Relaxed structures: P21/c La2SiO5(010) on R-3m Ca2AsI(10-14)

3 cells of La2SiO5(010) on 5 of Ca2AsI(10-14), with [101] along [3-2-1-1]; the film is strained by +4.3% and +1.5% in the plane and −4.2% along its normal. The learned potential PET-MAD placed the film on the substrate, for up to three pairs of terminations. DFT then relaxed up to 6 Å on each side of the interface, with the rest of the substrate held and the rest of the film rigid, and the same atoms of each slab alone.

The interface (30 As, 60 Ca, 30 I, 60 La, 150 O and 30 Si atoms), relaxed in r2SCAN+rVV10:
360
Lattice="4.372 8.961 0 -17.4878 8.961 0 0 0 50.4" pbc="T T F"
I -2.186 2.826 7.341
I -15.302 11.787 7.341
I -10.93 11.787 7.341
I -6.558 11.787 7.341
I -2.186 11.787 7.341
Ca -8.748 5.431 7.377
Ca -4.376 5.431 7.377
Ca -0.004 5.431 7.377
As -10.934 7.235 7.406
As -6.562 7.234 7.406
As -2.19 7.235 7.406
As 2.182 7.234 7.406
Ca -13.12 14.392 7.377
Ca -8.748 14.392 7.377
As -10.934 16.195 7.406
Ca -0.006 0.179 7.653
Ca -13.122 9.14 7.653
Ca -8.75 9.14 7.653
Ca -4.378 9.14 7.653
Ca -0.006 9.14 7.653
Ca -10.935 7.485 10.316
Ca -6.563 7.485 10.316
Ca -2.191 7.485 10.316
Ca 2.181 7.485 10.316
Ca -10.935 16.446 10.316
As -0.002 0.432 10.537
As -13.118 9.393 10.537
As -8.746 9.393 10.537
As -4.374 9.393 10.537
As -0.002 9.393 10.537
I -8.744 4.909 10.582
I -4.372 4.909 10.582
I 0 4.909 10.582
I -13.116 13.87 10.582
I -8.744 13.87 10.582
Ca -2.186 2.34 10.737
Ca -15.302 11.301 10.737
Ca -10.93 11.301 10.737
Ca -6.558 11.3 10.737
Ca -2.186 11.3 10.737
Ca 0 0.659 13.424
Ca -13.116 9.62 13.424
Ca -8.744 9.62 13.424
Ca -4.372 9.62 13.424
Ca 0 9.62 13.424
As -2.186 2.562 13.653
I -10.93 7.042 13.653
I -6.558 7.042 13.653
I -2.186 7.042 13.653
I 2.186 7.042 13.653
As -15.302 11.523 13.653
As -10.93 11.523 13.653
As -6.558 11.523 13.653
As -2.186 11.523 13.653
I -10.93 16.003 13.653
Ca -4.372 4.465 13.883
Ca 0 4.465 13.883
Ca -13.116 13.426 13.883
Ca -8.744 13.426 13.883
Ca -4.372 13.426 13.883
Ca -2.186 2.792 16.552
Ca -15.302 11.753 16.552
Ca -10.93 11.753 16.552
Ca -6.558 11.753 16.552
Ca -2.186 11.753 16.552
I 0 0.214 16.782
As -8.744 4.695 16.782
As -4.372 4.695 16.782
As 0 4.695 16.782
I -13.116 9.175 16.782
I -8.744 9.175 16.782
I -4.372 9.175 16.782
I 0 9.175 16.782
As -13.116 13.656 16.782
As -8.744 13.656 16.782
Ca -10.93 6.598 17.011
Ca -6.558 6.598 17.011
Ca -2.186 6.598 17.011
Ca 2.186 6.598 17.011
Ca -10.93 15.559 17.011
Ca -13.081 13.912 19.649
Ca -8.75 4.888 19.656
Ca -4.412 4.916 19.694
Ca 0.045 4.932 19.688
Ca -8.789 13.838 19.701
As 2.216 6.918 19.838
I -2.221 11.23 19.846
As -10.915 6.767 19.884
As -6.637 6.839 19.866
As -2.175 6.765 19.937
I -15.243 11.309 19.884
I -10.971 11.278 19.857
I -6.557 11.264 19.856
As -10.916 15.799 19.897
I -2.169 2.381 19.978
Ca -0.028 8.718 20.119
Ca -13.061 8.632 20.248
Ca -4.403 8.614 20.175
Ca -8.84 8.795 20.209
Ca -12.998 17.77 20.166
Ca 2.358 7.234 22.601
Ca -10.782 6.859 22.708
Ca -6.788 7.026 22.707
I -13.234 13.584 22.801
Ca -2.152 6.891 22.86
Ca -11.058 15.818 22.851
I -4.66 4.398 23.001
As -0.035 8.904 23.042
Ca -2.361 10.614 22.985
I -4.318 13.282 22.995
As -4.437 8.674 23.116
Ca -14.791 10.799 23.08
Ca -6.509 10.79 23.086
I -8.783 13.29 23.141
As -13.135 8.405 23.201
As -8.864 9.013 23.214
As -17.254 9.099 23.167
I 0.162 4.484 23.317
Ca -2.154 1.849 23.365
Ca -11.516 9.973 24.857
O -13.611 11.125 25.055
O -6.319 11.128 25.201
O -3.016 2.161 25.289
O -7.587 6.846 26.001
La -8.469 15.081 26.022
O -10.698 15.78 26.017
La 1.678 6.041 26.118
La -5.386 6.144 26.104
O -13.746 13.687 26.138
O -6.41 13.751 26.081
O -3.355 4.775 26.153
O -0.457 6.912 26.188
La -15.066 9.08 26.154
La -7.588 9.155 26.17
La -0.242 9.197 26.209
Si -13.547 12.096 26.366
Si -6.206 12.169 26.424
Si -3.167 3.195 26.496
O 1.91 8.383 26.623
O -12.697 8.598 26.592
O -5.404 8.484 26.703
O -10.201 9.352 26.723
O -2.773 9.325 26.788
O -17.365 9.207 26.879
O -12.096 11.975 27.183
O -14.71 11.493 27.34
O -4.799 12.139 27.325
O -4.439 2.622 27.365
O -1.861 3.169 27.526
O -7.365 11.613 27.452
La -8.881 5.652 27.59
Si 3.206 8.527 27.617
Si -11.398 8.606 27.604
Si -4.033 8.63 27.585
La -11.895 14.541 27.638
O -6.516 4.833 27.722
La -1.647 5.681 27.733
O -9.487 13.77 27.709
O 0.748 4.801 27.762
O -11.164 7.003 27.869
O -3.794 7.02 27.937
O -14.05 15.888 27.982
La -2.467 11.329 28.142
La 0.399 2.321 28.166
La -9.718 11.339 28.172
O -15.251 9.411 28.709
O -8.046 9.415 28.698
O -0.687 9.447 28.725
O 2.931 9.447 28.933
O -4.267 9.522 28.929
O -11.596 9.466 28.957
La -13.395 11.273 29.528
La -3.179 2.365 29.597
O -7.644 6.883 29.561
O -0.335 6.882 29.598
La -6.047 11.349 29.557
O -13.138 13.686 29.629
O -5.864 13.771 29.629
La -8.114 14.626 29.622
O -10.561 15.825 29.572
O -2.991 4.797 29.704
La -5.224 5.679 29.651
La 2.08 5.652 29.656
Si -15.077 8.446 29.985
Si -7.798 8.465 29.979
Si -0.502 8.467 29.989
O -5.43 3.174 30.097
O -15.628 12.116 30.095
O -8.327 12.14 30.11
O -0.667 2.611 30.331
O -10.854 11.584 30.301
O -3.586 11.606 30.32
O -13.818 9.059 30.853
O -6.531 9.059 30.853
O 0.755 9.059 30.853
O -16.341 8.477 31.063
O -9.054 8.477 31.063
O -1.767 8.477 31.063
Si 0.62 3.153 31.179
Si -9.581 12.114 31.179
Si -2.295 12.114 31.179
La -9.22 6.001 31.471
La -1.933 6.001 31.471
O -11.52 6.866 31.457
O -4.234 6.865 31.457
O 3.053 6.865 31.457
La -12.135 14.962 31.471
O -6.84 4.751 31.554
O 0.446 4.751 31.554
La -11.321 9.307 31.623
La -4.035 9.307 31.623
La 3.252 9.307 31.623
O -9.755 13.712 31.554
O -2.813 2.19 32.29
O -13.015 11.151 32.29
O -5.728 11.151 32.29
O 0.831 2.191 32.459
O -9.37 11.152 32.459
O -2.084 11.152 32.459
La -14.964 9.308 33.124
La -7.677 9.308 33.124
La -0.391 9.308 33.124
O -3.197 4.751 33.193
O -13.398 13.712 33.193
O -6.112 13.712 33.193
La -5.577 6.001 33.278
La 1.71 6.001 33.278
O -7.877 6.866 33.291
O -0.59 6.866 33.291
La -8.491 14.962 33.278
O -10.791 15.827 33.291
Si -3.024 3.154 33.57
Si -13.225 12.115 33.57
Si -5.938 12.114 33.57
O -12.697 8.477 33.685
O -5.41 8.477 33.685
O 1.876 8.477 33.685
O 0.026 0.098 33.896
O -10.175 9.059 33.896
O -2.888 9.059 33.896
O -4.291 2.589 34.447
O -14.492 11.55 34.447
O -7.206 11.55 34.447
O -1.769 3.172 34.654
O -11.97 12.133 34.654
O -4.683 12.133 34.654
Si -11.443 8.496 34.771
Si -4.157 8.496 34.771
Si 3.13 8.496 34.771
O -6.589 4.782 35.049
O 0.698 4.782 35.049
O -9.503 13.743 35.049
La -8.89 5.649 35.062
La -1.603 5.649 35.062
O -11.271 6.898 35.148
O -3.985 6.898 35.148
O 3.302 6.898 35.148
La -11.804 14.61 35.062
La 0.499 2.342 35.216
La -9.702 11.303 35.216
La -2.416 11.303 35.216
O -15.298 9.459 35.883
O -8.011 9.459 35.883
O -0.725 9.459 35.883
O -11.656 9.458 36.051
O -4.369 9.458 36.051
O 2.918 9.458 36.051
La -3.144 2.342 36.717
La -13.346 11.303 36.717
La -6.059 11.303 36.717
O -7.628 6.899 36.785
O -0.341 6.899 36.785
O -10.543 15.86 36.785
O -2.945 4.783 36.883
La -5.246 5.648 36.871
La 2.04 5.648 36.871
O -13.147 13.744 36.883
O -5.86 13.744 36.883
La -8.161 14.609 36.871
Si -15.087 8.496 37.162
Si -7.8 8.496 37.162
Si -0.513 8.496 37.162
O -5.412 3.172 37.28
O -15.614 12.133 37.28
O -8.327 12.133 37.28
O -0.648 2.587 37.489
O -10.849 11.549 37.489
O -3.563 11.549 37.489
O -13.807 9.035 38.025
O -6.52 9.034 38.025
O 0.766 9.034 38.025
O -16.322 8.472 38.237
O -9.036 8.472 38.237
O -1.749 8.472 38.237
Si 0.608 3.193 38.35
Si -9.593 12.154 38.35
Si -2.306 12.154 38.35
La -9.258 5.985 38.682
La -1.972 5.985 38.682
O -11.522 6.852 38.685
O -4.235 6.852 38.685
O 3.052 6.852 38.685
La -12.173 14.946 38.682
O -6.814 4.769 38.765
O 0.473 4.768 38.765
La -11.3 9.266 38.785
La -4.013 9.266 38.785
La 3.273 9.266 38.785
O -9.729 13.729 38.765
O -2.834 2.174 39.479
O -13.035 11.135 39.479
O -5.749 11.135 39.479
O 0.783 2.208 39.612
O -9.418 11.169 39.612
O -2.132 11.169 39.612
La -14.875 9.279 40.212
La -7.589 9.279 40.212
La -0.302 9.279 40.212
O -3.312 4.703 40.434
O -13.513 13.664 40.434
O -6.226 13.664 40.434
O -7.94 6.797 40.607
O -0.654 6.797 40.607
O -10.855 15.758 40.607
La -5.499 5.989 40.745
La 1.788 5.989 40.745
La -8.414 14.95 40.745
Si -3.129 3.085 40.798
Si -13.33 12.046 40.798
Si -6.044 12.046 40.798
O -17.286 8.969 40.861
O -10 8.969 40.861
O -2.713 8.969 40.861
O -12.569 8.49 40.999
O -5.282 8.49 40.999
O 2.004 8.49 40.999
O -4.434 2.418 41.529
O -14.635 11.379 41.529
O -7.348 11.379 41.529
O -1.833 3.237 41.792
O -12.034 12.198 41.792
O -4.748 12.198 41.792
Si -11.174 8.505 41.942
Si -3.887 8.505 41.942
Si 3.4 8.505 41.942
La 0.357 2.428 42.023
La -9.845 11.389 42.023
La -2.558 11.389 42.023
O -6.806 4.774 42.304
O 0.48 4.774 42.304
La -8.935 5.591 42.258
La -1.649 5.591 42.258
O -10.985 6.926 42.312
O -3.698 6.926 42.312
O -9.721 13.735 42.304
La -11.85 14.552 42.258
O -13.9 15.887 42.312
O -0.829 0.663 43.074
O -11.03 9.624 43.074
O -3.743 9.624 43.074

The strained slab of P21/c La2SiO5(010) alone (60 La, 150 O and 30 Si atoms), relaxed in r2SCAN+rVV10:
240
Lattice="4.372 8.961 0 -17.4878 8.961 0 0 0 32" pbc="T T F"
O -3.467 2.017 7.08
O -13.668 10.978 7.08
O -6.381 10.978 7.08
O -3.502 4.712 7.851
O -7.675 6.877 7.886
O -0.388 6.877 7.886
O -13.704 13.673 7.851
O -6.417 13.673 7.851
O -10.589 15.838 7.886
La -5.531 6.053 7.952
La 1.756 6.053 7.952
La -8.446 15.014 7.952
La -14.838 9.21 8.134
La -7.552 9.21 8.134
La -0.265 9.21 8.134
Si -3.316 3.129 8.22
Si -13.517 12.09 8.22
Si -6.23 12.09 8.22
O -12.641 8.398 8.4
O -5.354 8.398 8.399
O 1.933 8.398 8.399
O -17.334 9.234 8.626
O -10.047 9.234 8.626
O -2.76 9.234 8.626
O -1.917 3.134 9.159
O -12.118 12.094 9.159
O -4.831 12.094 9.159
O -4.49 2.665 9.3
O -14.691 11.626 9.3
O -7.404 11.626 9.3
La -8.967 5.631 9.426
La -1.68 5.631 9.426
Si -11.333 8.555 9.381
Si -4.047 8.555 9.381
Si 3.24 8.555 9.381
La -11.881 14.592 9.426
O -6.576 4.806 9.559
O 0.71 4.806 9.559
O -9.491 13.767 9.559
O -11.13 6.943 9.751
O -3.843 6.943 9.751
O -14.044 15.904 9.751
La 0.395 2.344 9.97
La -9.807 11.305 9.97
La -2.52 11.305 9.97
O -15.253 9.425 10.55
O -7.966 9.425 10.55
O -0.679 9.425 10.55
O -11.616 9.462 10.705
O -4.33 9.462 10.705
O 2.957 9.462 10.705
La -3.178 2.365 11.38
O -7.647 6.865 11.394
O -0.36 6.865 11.394
La -13.379 11.326 11.38
La -6.093 11.326 11.38
O -10.562 15.826 11.394
O -2.961 4.781 11.488
La -5.215 5.645 11.48
La 2.072 5.645 11.48
O -13.162 13.742 11.488
O -5.875 13.742 11.488
La -8.13 14.606 11.48
Si -15.079 8.442 11.818
Si -7.792 8.442 11.818
Si -0.505 8.442 11.818
O -5.435 3.163 11.93
O -15.636 12.124 11.93
O -8.35 12.124 11.93
O -0.668 2.598 12.147
O -10.869 11.559 12.147
O -3.583 11.559 12.147
O -13.823 9.045 12.682
O -6.537 9.045 12.682
O 0.75 9.045 12.682
O -16.346 8.464 12.891
O -9.059 8.464 12.891
O -1.773 8.464 12.891
Si 0.615 3.14 13.007
Si -9.587 12.101 13.007
Si -2.3 12.101 13.007
La -9.225 5.987 13.299
La -1.939 5.987 13.299
O -11.526 6.852 13.285
O -4.239 6.852 13.285
O 3.048 6.852 13.285
La -12.14 14.948 13.299
O -6.846 4.737 13.383
O 0.441 4.737 13.383
O -9.761 13.698 13.383
La -11.327 9.293 13.452
La -4.04 9.293 13.452
La 3.247 9.293 13.452
O -2.819 2.176 14.119
O -13.02 11.137 14.119
O -5.734 11.137 14.119
O 0.826 2.177 14.287
O -9.376 11.138 14.287
O -2.089 11.138 14.287
O -3.202 4.737 15.021
La -14.969 9.295 14.952
La -7.683 9.295 14.952
La -0.396 9.295 14.952
O -13.404 13.698 15.021
O -6.117 13.698 15.021
La -5.582 5.988 15.106
La 1.704 5.988 15.106
O -7.882 6.852 15.12
O -0.596 6.852 15.12
La -8.497 14.949 15.106
O -10.797 15.813 15.12
Si -3.029 3.14 15.398
Si -13.23 12.101 15.398
Si -5.944 12.101 15.398
O -12.702 8.464 15.514
O -5.416 8.464 15.514
O 1.871 8.464 15.514
O 0.021 0.085 15.724
O -10.18 9.046 15.724
O -2.894 9.046 15.724
O -4.297 2.575 16.275
O -14.498 11.536 16.275
O -7.211 11.536 16.275
O -1.774 3.159 16.482
O -11.975 12.12 16.482
O -4.689 12.12 16.482
Si -11.449 8.482 16.599
Si -4.162 8.482 16.599
Si 3.124 8.482 16.599
O -6.594 4.769 16.877
O 0.693 4.769 16.877
La -8.895 5.635 16.89
La -1.608 5.635 16.89
O -9.509 13.73 16.877
La -11.81 14.596 16.89
La 0.494 2.329 17.044
O -11.277 6.885 16.977
O -3.99 6.885 16.977
O 3.297 6.885 16.977
La -9.708 11.29 17.044
La -2.421 11.29 17.044
O -15.303 9.446 17.711
O -8.017 9.446 17.711
O -0.73 9.446 17.711
O -11.661 9.445 17.879
O -4.374 9.445 17.879
O 2.912 9.445 17.879
La -3.15 2.329 18.546
La -13.351 11.29 18.546
La -6.064 11.29 18.546
O -7.633 6.885 18.613
O -0.347 6.885 18.613
O -10.548 15.846 18.613
O -2.951 4.77 18.712
La -5.252 5.635 18.699
La 2.035 5.635 18.699
O -13.152 13.731 18.712
O -5.865 13.731 18.712
La -8.166 14.595 18.699
Si -15.092 8.482 18.991
Si -7.806 8.482 18.991
Si -0.519 8.482 18.991
O -5.418 3.158 19.108
O -15.619 12.119 19.108
O -8.332 12.119 19.108
O -0.653 2.574 19.317
O -10.855 11.535 19.317
O -3.568 11.535 19.317
O -13.812 9.021 19.854
O -6.526 9.021 19.854
O 0.761 9.021 19.854
O -16.328 8.459 20.065
O -9.041 8.459 20.065
O -1.754 8.459 20.065
Si 0.603 3.179 20.178
Si -9.598 12.14 20.178
Si -2.312 12.14 20.178
La -9.264 5.971 20.51
La -1.977 5.971 20.51
O -11.527 6.838 20.513
O -4.24 6.838 20.513
O 3.046 6.838 20.513
La -12.179 14.932 20.51
O -6.819 4.755 20.593
O 0.467 4.755 20.593
La -11.306 9.252 20.613
La -4.019 9.252 20.613
La 3.268 9.252 20.613
O -9.734 13.716 20.593
O -2.84 2.16 21.307
O -13.041 11.121 21.307
O -5.754 11.121 21.307
O 0.778 2.195 21.441
O -9.424 11.156 21.441
O -2.137 11.156 21.441
La -14.881 9.266 22.041
La -7.594 9.266 22.041
La -0.307 9.266 22.041
O -3.317 4.69 22.263
O -13.518 13.651 22.263
O -6.232 13.651 22.263
O -7.946 6.784 22.435
O -0.659 6.784 22.435
O -10.86 15.745 22.435
Si -3.134 3.071 22.627
La -5.505 5.976 22.573
La 1.782 5.976 22.573
Si -13.336 12.032 22.627
Si -6.049 12.032 22.627
La -8.419 14.937 22.573
O -17.292 8.956 22.689
O -10.005 8.956 22.689
O -2.718 8.956 22.689
O -12.574 8.477 22.827
O -5.288 8.477 22.827
O 1.999 8.477 22.827
O -4.439 2.405 23.357
O -14.64 11.366 23.357
O -7.354 11.366 23.357
O -1.839 3.224 23.62
O -12.04 12.185 23.62
O -4.753 12.185 23.62
Si -11.179 8.492 23.771
Si -3.892 8.492 23.771
Si 3.394 8.492 23.771
La 0.351 2.414 23.851
La -9.85 11.375 23.851
La -2.563 11.375 23.851
O -6.812 4.76 24.132
O 0.475 4.76 24.132
La -8.941 5.578 24.087
La -1.654 5.578 24.087
O -10.99 6.912 24.141
O -3.704 6.912 24.141
O -9.726 13.721 24.132
La -11.856 14.539 24.087
O -13.905 15.873 24.141
O -0.834 0.65 24.902
O -11.035 9.611 24.902
O -3.749 9.611 24.902
